Monoclinic Sc4SnTe4 from first principles

This crystal was built from Y4SnTe4 (C2/m; itself a constructed crystal) by replacing Y by Sc.

VASP relaxed the cell in r2SCAN, with PBE PAW potentials (Sc_sv, Sn_d, Te), a 500 eV cutoff, Gaussian smearing of 0.1 eV. A copy was also relaxed with PBEsol (VASP) and the machine-learned potential PET-OMAD-S.

Computing times, on virtual CPUs of a shared Intel Xeon server
Method | k-points | One run
r2SCAN (VASP) | 8×8×8 | 3 min on 16 CPUs
PBEsol (VASP) | 8×8×8 | 3 min on 8 CPUs
PET-OMAD-S | n/a | under 1 s on 1 CPU
One run is the wall time to compute the 9-atom cell from scratch, at fixed geometry with those k-points, plus any analysis of its bands, orbitals and charges, which differs between methods.

The density of states is a broadened average over interpolated bands, and can be 20% or more from the value at the Fermi level itself.

data_Sc4SnTe4
_symmetry_space_group_name_H-M 'C2/m'
_symmetry_Int_Tables_number 12
_cell_length_a 13.932
_cell_length_b 4.145
_cell_length_c 10.249
_cell_angle_alpha 90
_cell_angle_beta 120.23
_cell_angle_gamma 90
loop_
_atom_site_label
_atom_site_fract_x
_atom_site_fract_y
_atom_site_fract_z
Sc1 0.1979 0 0.3005
Sc2 0.4043 0 0.0991
Sn1 0 0 0
Te1 0.1984 0 0.8002
Te2 0.3974 0 0.6001

At 0 K, PET-OMAD-S finds no imaginary vibration in a supercell of 72 atoms.

Property | r2SCAN | PBEsol | PET-OMAD-S
Formation energy (eV/atom) | −1.277 | −1.102 | −1.103
Volume per atom (Å³) | 28.41 | 26.79 | 26.88
Bulk modulus (GPa) | n/a | n/a | 45
Density of states at E_F (states/eV per atom) | 0.13 | 0.22 | n/a

It has no band gap in r2SCAN, and the states at the Fermi level are mainly Sc d.